Relaxed structures from a DFT study of the fcc Ir(111) / 27.8 O atoms per nm² / fcc Ir(111) junction

They can include metastable forms and reference structures, such as a clean host or a free molecule. Learned potentials proposed many of the starting structures, and made any amorphous part.

One of the parted halves (Ir50O11), relaxed in r2SCAN with the first 18 atoms held:
61
Lattice="8.1564 0 0 -4.0782 7.0637 0 0 0 38" pbc="T T F"
Ir 0 1.57 6.5
Ir 2.719 1.57 6.5
Ir 5.438 1.57 6.5
Ir -1.359 3.924 6.5
Ir 1.359 3.924 6.5
Ir 4.078 3.924 6.5
Ir -2.719 6.279 6.5
Ir 0 6.279 6.5
Ir 2.719 6.279 6.5
Ir 1.359 0.785 8.72
Ir 4.078 0.785 8.72
Ir 6.797 0.785 8.72
Ir 0 3.139 8.72
Ir 2.719 3.139 8.72
Ir 5.438 3.139 8.72
Ir -1.359 5.494 8.72
Ir 1.359 5.494 8.72
Ir 4.078 5.494 8.72
Ir 2.724 0.001 10.913
Ir 8.153 0.002 10.921
Ir 1.371 2.351 10.917
Ir 4.079 2.356 10.914
Ir 6.797 2.351 10.923
Ir -0.003 4.708 10.925
Ir 2.717 4.706 10.925
Ir 5.434 4.704 10.91
Ir 1.36 7.062 10.919
Ir -0.009 1.572 13.141
Ir 4.083 3.907 13.144
Ir 0.002 6.268 13.146
Ir 2.722 6.284 13.14
Ir 2.714 1.571 13.154
Ir 5.425 1.559 13.162
Ir -1.356 3.914 13.174
Ir 1.361 3.929 13.165
Ir -2.718 6.262 13.165
Ir 1.351 0.785 15.287
Ir 6.793 0.814 15.312
Ir -1.333 5.476 15.295
Ir 4.06 5.458 15.295
Ir 4.018 0.775 15.378
Ir 0.031 3.136 15.357
Ir 2.736 3.132 15.358
Ir 5.448 3.116 15.369
Ir 1.393 5.537 15.355
O 6.835 0.676 17.242
O -1.168 5.628 17.23
O 1.253 1.003 17.279
O 3.753 5.252 17.253
O 5.303 3.09 17.384
Ir 0.712 2.802 17.791
Ir 2.031 6.152 17.863
Ir 3.046 0.434 18.034
Ir 3.438 3.335 17.974
O 1.749 4.278 18.521
Ir -2.078 4.581 18.608
O 0.632 6.904 18.746
O -0.659 3.428 18.907
O 2.962 1.928 19.173
O -1.969 6.296 19.33
O 4.493 4.159 19.47

One of the parted halves (Ir45O5), relaxed in r2SCAN with the first 18 atoms held:
50
Lattice="8.1564 0 0 -4.0782 7.0637 0 0 0 38" pbc="T T F"
Ir 1.183 2.252 28.122
Ir 3.902 2.252 28.122
Ir 6.62 2.252 28.122
Ir -0.177 4.607 28.122
Ir 2.542 4.607 28.122
Ir 5.261 4.607 28.122
Ir -1.536 6.961 28.122
Ir 1.183 6.961 28.122
Ir 3.902 6.961 28.122
Ir 1.183 0.682 30.342
Ir 3.902 0.682 30.342
Ir 6.62 0.682 30.342
Ir -0.177 3.037 30.342
Ir 2.542 3.037 30.342
Ir 5.261 3.037 30.342
Ir -1.536 5.391 30.342
Ir 1.183 5.391 30.342
Ir 3.902 5.391 30.342
O 2.51 1.379 20.141
O -1.597 3.896 20.141
O 2.638 6.192 20.141
O 5.262 1.466 20.224
O 1.183 3.821 20.346
Ir 3.858 2.302 21.421
Ir 6.686 2.267 21.421
Ir 1.163 6.897 21.42
Ir 1.135 2.122 21.458
Ir 2.679 4.631 21.459
Ir 5.272 4.617 21.51
Ir -0.266 4.715 21.458
Ir 3.905 6.947 21.51
Ir -1.549 6.967 21.51
Ir 1.172 0.684 23.702
Ir 3.919 0.68 23.71
Ir 6.616 0.7 23.709
Ir -0.168 3.031 23.68
Ir 2.545 3.048 23.679
Ir 5.252 3.026 23.711
Ir -1.53 5.403 23.702
Ir 1.176 5.392 23.681
Ir 3.91 5.382 23.703
Ir -0.169 1.472 25.881
Ir 5.262 1.47 25.899
Ir 1.183 3.823 25.937
Ir 3.897 3.826 25.881
Ir -2.894 6.178 25.94
Ir -0.173 6.17 25.881
Ir 2.541 1.469 25.952
Ir -1.534 3.821 25.952
Ir 2.54 6.174 25.951

One of the parted halves (Ir50O12), relaxed in r2SCAN with the first 18 atoms held:
62
Lattice="8.1564 0 0 -4.0782 7.0637 0 0 0 38" pbc="T T F"
Ir 0 1.57 6.5
Ir 2.719 1.57 6.5
Ir 5.438 1.57 6.5
Ir -1.359 3.924 6.5
Ir 1.359 3.924 6.5
Ir 4.078 3.924 6.5
Ir -2.719 6.279 6.5
Ir 0 6.279 6.5
Ir 2.719 6.279 6.5
Ir 1.359 0.785 8.72
Ir 4.078 0.785 8.72
Ir 6.797 0.785 8.72
Ir 0 3.139 8.72
Ir 2.719 3.139 8.72
Ir 5.438 3.139 8.72
Ir -1.359 5.494 8.72
Ir 1.359 5.494 8.72
Ir 4.078 5.494 8.72
Ir 8.146 0 10.93
Ir 1.362 2.347 10.933
Ir 6.785 2.349 10.922
Ir 4.08 2.351 10.926
Ir -0.005 4.705 10.921
Ir 2.723 4.703 10.915
Ir 5.435 4.713 10.898
Ir -1.351 7.06 10.909
Ir 1.359 7.062 10.923
Ir -0.021 1.553 13.14
Ir 2.722 1.563 13.149
Ir 1.348 3.947 13.139
Ir 0.007 6.286 13.119
Ir 5.43 1.571 13.205
Ir -1.384 3.922 13.153
Ir 4.081 3.917 13.158
Ir -2.714 6.266 13.158
Ir 2.725 6.287 13.158
Ir 1.394 0.74 15.315
Ir 2.676 3.139 15.26
Ir -0.024 3.168 15.258
Ir -1.309 5.497 15.305
Ir 1.382 5.544 15.322
Ir 4.09 5.469 15.324
Ir 4.064 0.814 15.432
Ir 6.779 0.792 15.421
Ir 5.433 3.147 15.444
O 2.237 3.247 17.171
O -0.824 5.689 17.238
O 1.519 0.632 17.304
O 3.952 5.422 17.317
O 7.13 1.092 17.374
O 5.41 3.207 17.48
Ir 0.543 2.309 17.558
Ir 2.362 6.446 17.971
Ir 3.347 0.493 18.092
Ir 3.687 3.703 18.416
Ir -1.7 4.638 18.654
O 5.044 0.243 18.821
O -0.23 3.509 18.751
O 2.304 4.956 19.051
O 3.206 2.056 19.204
O -1.58 6.342 19.401
O 4.983 4.248 19.723

One of the parted halves (Ir45O4), relaxed in r2SCAN with the first 18 atoms held:
49
Lattice="8.1564 0 0 -4.0782 7.0637 0 0 0 38" pbc="T T F"
Ir 1.183 2.252 28.122
Ir 3.902 2.252 28.122
Ir 6.62 2.252 28.122
Ir -0.177 4.607 28.122
Ir 2.542 4.607 28.122
Ir 5.261 4.607 28.122
Ir -1.536 6.961 28.122
Ir 1.183 6.961 28.122
Ir 3.902 6.961 28.122
Ir 1.183 0.682 30.342
Ir 3.902 0.682 30.342
Ir 6.62 0.682 30.342
Ir -0.177 3.037 30.342
Ir 2.542 3.037 30.342
Ir 5.261 3.037 30.342
Ir -1.536 5.391 30.342
Ir 1.183 5.391 30.342
Ir 3.902 5.391 30.342
O 2.596 1.41 20.148
O -1.623 3.792 20.146
O 2.55 6.252 20.147
O 1.171 3.818 20.28
Ir 1.135 2.145 21.427
Ir 2.64 4.621 21.426
Ir -0.257 4.691 21.423
Ir 3.896 2.224 21.491
Ir 6.589 2.259 21.493
Ir 5.252 4.578 21.511
Ir -1.528 6.97 21.509
Ir 1.192 6.972 21.491
Ir 3.872 6.969 21.508
Ir 1.168 0.682 23.689
Ir 3.908 0.677 23.71
Ir 6.609 0.695 23.709
Ir -0.168 3.027 23.7
Ir 5.244 3.024 23.711
Ir 2.534 3.053 23.7
Ir -1.538 5.396 23.688
Ir 1.164 5.381 23.701
Ir 3.899 5.381 23.687
Ir -0.174 1.461 25.889
Ir 5.257 1.467 25.902
Ir 1.178 3.822 25.892
Ir 3.901 3.828 25.889
Ir -2.898 6.177 25.939
Ir -0.185 6.173 25.888
Ir 2.533 1.465 25.957
Ir -1.539 3.823 25.958
Ir 2.54 6.171 25.958

One of the parted halves (Ir50O9), relaxed in r2SCAN with the first 18 atoms held:
59
Lattice="8.1564 0 0 -4.0782 7.0637 0 0 0 38" pbc="T T F"
Ir 0 1.57 6.5
Ir 2.719 1.57 6.5
Ir 5.438 1.57 6.5
Ir -1.359 3.924 6.5
Ir 1.359 3.924 6.5
Ir 4.078 3.924 6.5
Ir -2.719 6.279 6.5
Ir 0 6.279 6.5
Ir 2.719 6.279 6.5
Ir 1.359 0.785 8.72
Ir 4.078 0.785 8.72
Ir 6.797 0.785 8.72
Ir 0 3.139 8.72
Ir 2.719 3.139 8.72
Ir 5.438 3.139 8.72
Ir -1.359 5.494 8.72
Ir 1.359 5.494 8.72
Ir 4.078 5.494 8.72
Ir 5.443 0.002 10.914
Ir 8.152 0.005 10.932
Ir -1.356 2.362 10.909
Ir 1.364 2.351 10.915
Ir 4.079 2.352 10.918
Ir 0 4.709 10.933
Ir 2.706 4.71 10.909
Ir 5.439 4.704 10.921
Ir -1.358 7.062 10.919
Ir 2.714 1.563 13.132
Ir 5.437 1.57 13.136
Ir 4.048 3.927 13.147
Ir 2.718 6.291 13.145
Ir 0.008 1.565 13.167
Ir -1.359 3.897 13.175
Ir 1.368 3.934 13.151
Ir -2.705 6.253 13.163
Ir -0.003 6.251 13.152
Ir 1.357 0.73 15.298
Ir 4.071 0.754 15.29
Ir 6.77 0.846 15.329
Ir 5.364 3.135 15.316
Ir 4.057 5.516 15.308
Ir 0.085 3.117 15.434
Ir 2.693 3.125 15.357
Ir -1.337 5.424 15.363
Ir 1.374 5.502 15.372
O 1.558 0.649 17.298
O 6.497 1.013 17.312
O -1.376 5.074 17.319
O 3.905 5.624 17.317
Ir -1.59 3.04 17.583
Ir 4.038 3.68 17.714
Ir -0.696 6.952 17.678
Ir 1.686 2.593 17.826
Ir 2.018 6.196 17.873
O 3.481 1.804 18.245
O 0.051 2.8 18.612
O 2.241 4.343 18.575
O 5.394 3.576 19.047
O 0.524 6.419 19.001

One of the parted halves (Ir45O7), relaxed in r2SCAN with the first 18 atoms held:
52
Lattice="8.1564 0 0 -4.0782 7.0637 0 0 0 38" pbc="T T F"
Ir 1.183 2.252 28.122
Ir 3.902 2.252 28.122
Ir 6.62 2.252 28.122
Ir -0.177 4.607 28.122
Ir 2.542 4.607 28.122
Ir 5.261 4.607 28.122
Ir -1.536 6.961 28.122
Ir 1.183 6.961 28.122
Ir 3.902 6.961 28.122
Ir 1.183 0.682 30.342
Ir 3.902 0.682 30.342
Ir 6.62 0.682 30.342
Ir -0.177 3.037 30.342
Ir 2.542 3.037 30.342
Ir 5.261 3.037 30.342
Ir -1.536 5.391 30.342
Ir 1.183 5.391 30.342
Ir 3.902 5.391 30.342
O -0.147 1.418 20.195
O 5.223 1.418 20.188
O -1.541 3.819 20.18
O 1.234 3.814 20.188
O 3.839 3.811 20.195
O -2.924 6.225 20.189
O -0.158 6.225 20.194
Ir 1.244 2.215 21.448
Ir 3.835 2.21 21.447
Ir 6.613 2.247 21.401
Ir -0.179 4.603 21.4
Ir 5.255 4.606 21.401
Ir -1.543 7.032 21.448
Ir 2.534 4.657 21.466
Ir 1.225 6.933 21.466
Ir 3.851 6.929 21.464
Ir 1.192 0.688 23.697
Ir 3.887 0.688 23.7
Ir 6.619 0.676 23.686
Ir -0.185 3.041 23.707
Ir 2.541 3.021 23.7
Ir 5.264 3.039 23.707
Ir -1.537 5.382 23.707
Ir 1.185 5.393 23.686
Ir 3.895 5.393 23.686
Ir -0.182 1.466 25.935
Ir 2.54 1.466 25.878
Ir 5.261 1.465 25.936
Ir -1.538 3.821 25.876
Ir 1.179 3.822 25.936
Ir 3.9 3.823 25.936
Ir -2.899 6.173 25.936
Ir -0.178 6.173 25.936
Ir 2.541 6.176 25.916
